Relaxed surfaces of NiAuSn2 (P-3m1)

Miller indices refer to the conventional cell with roughly a = 4.1 Å, c = 5.2 Å. A slab's termination, or an adsorbate's site, needn't be the most stable one. Unless it was free, the lattice is the bulk crystal's, which may come from another functional.

A (10-10) slab (4 Au, 4 Ni and 8 Sn atoms), relaxed in LDA:
16
Lattice="4.0645 0 0 0 5.2205 0 0 0 27.1866" pbc="T T F"
Sn 0 4.144 7.251
Au 2.032 2.59 8.333
Ni 2.032 5.196 8.376
Sn 0 1.13 9.429
Sn 2.032 4.14 10.678
Ni 0 0.031 11.846
Au 0 2.606 11.797
Sn 2.032 1.134 13.039
Sn 0 4.086 14.147
Ni 2.032 5.189 15.341
Au 2.032 2.614 15.389
Sn 0 1.08 16.508
Sn 2.032 4.091 17.757
Ni 0 0.024 18.811
Au 0 2.63 18.853
Sn 2.032 1.076 19.936

A (11-20) slab (7 Au, 7 Ni and 14 Sn atoms), relaxed in LDA:
28
Lattice="5.2205 0 0 0 7.04 0 0 0 26.4736" pbc="T T F"
Sn 4.167 2.294 7.096
Sn 1.053 4.746 7.096
Au 2.61 0 7.237
Ni 0 0 7.289
Au 2.61 3.52 9.072
Sn 1.105 1.204 9.183
Ni 0 3.52 9.178
Sn 4.116 5.836 9.183
Ni 0 0 11.212
Au 2.61 0 11.196
Sn 4.096 2.361 11.191
Sn 1.124 4.679 11.191
Sn 1.108 1.171 13.237
Ni 0 3.52 13.237
Au 2.61 3.52 13.237
Sn 4.112 5.869 13.237
Ni 0 0 15.262
Au 2.61 0 15.277
Sn 4.096 2.361 15.283
Sn 1.124 4.679 15.283
Sn 1.105 1.204 17.291
Ni 0 3.52 17.295
Sn 4.116 5.836 17.291
Au 2.61 3.52 17.402
Ni 0 0 19.185
Au 2.61 0 19.236
Sn 4.167 2.294 19.377
Sn 1.053 4.746 19.377

A (10-11) slab (10 Au, 10 Ni and 20 Sn atoms), relaxed in LDA:
40
Lattice="6.6162 0 0 -2.497 7.7361 0 0 0 28.8726" pbc="T T F"
Ni 3.977 7.693 7.55
Sn 1.845 6.992 8.428
Sn 3.132 3.143 8.484
Au 1.988 0.635 8.66
Sn -0.434 2.096 8.695
Au 0.723 4.5 8.703
Sn -1.63 5.768 8.678
Ni 4.102 1.33 10.053
Ni 2.866 5.176 10.067
Sn 2.006 0.65 11.414
Au -0.419 2.001 11.48
Sn 0.777 4.515 11.456
Au -1.651 5.868 11.462
Sn 3.755 3.343 11.625
Sn 2.5 7.209 11.588
Ni 1.628 2.651 13.013
Ni 0.384 6.537 12.995
Sn -0.511 1.976 14.28
Sn -1.747 5.838 14.268
Au 3.674 3.329 14.446
Au 2.441 7.186 14.426
Sn 2.507 0.804 14.592
Sn 1.246 4.677 14.605
Ni 0.368 0.129 15.86
Ni -0.885 3.978 15.878
Sn 2.36 7.173 17.247
Sn 3.615 3.307 17.285
Au 2.415 0.779 17.393
Au 1.15 4.648 17.411
Sn -1.278 6 17.416
Sn -0.01 2.13 17.458
Ni 4.51 1.449 18.82
Ni 3.25 5.34 18.806
Sn 2.43 0.683 20.177
Au 0.007 2.145 20.212
Sn 1.129 4.747 20.194
Au -1.224 6.015 20.169
Sn 4.27 3.524 20.444
Sn 2.983 7.372 20.388
Ni 2.138 2.823 21.322

A (01-11) slab (10 Au, 10 Ni and 20 Sn atoms), relaxed in LDA:
40
Lattice="6.6162 0 0 2.497 7.7361 0 0 0 28.8726" pbc="T T F"
Au 4.733 7.014 7.673
Sn 7.188 6.243 8.105
Sn 5.823 2.379 8.216
Ni 7.845 3.875 8.739
Ni 2.546 7.728 8.676
Sn 2.179 1.617 8.918
Sn 3.343 5.116 8.894
Au 4.544 0.668 10.012
Au 5.77 4.542 10.041
Sn 2.865 7.617 11.141
Sn 1.564 3.767 11.236
Ni 2.482 1.337 11.499
Ni 3.703 5.208 11.49
Sn 4.611 2.779 11.85
Sn 5.876 6.649 11.835
Au 7.043 1.974 13.001
Au 8.309 5.884 13.012
Sn 2.88 1.2 14.054
Sn 4.133 5.077 14.056
Ni 4.994 2.662 14.436
Ni 6.242 6.525 14.437
Sn 5.859 0.25 14.819
Sn 7.103 4.109 14.817
Au 2.928 3.302 15.861
Au 4.194 7.212 15.872
Sn 5.361 2.537 17.037
Sn 6.626 6.407 17.023
Ni 6.258 0.113 17.373
Ni 7.533 3.978 17.383
Sn 3.056 5.419 17.637
Sn 1.755 1.569 17.732
Au 5.466 4.644 18.831
Au 4.195 0.783 18.86
Sn 7.893 4.07 19.978
Sn 9.057 7.569 19.955
Ni 3.391 5.311 20.133
Ni 2.074 1.458 20.197
Sn 5.413 6.807 20.657
Sn 4.048 2.944 20.768
Au 6.503 2.172 21.199
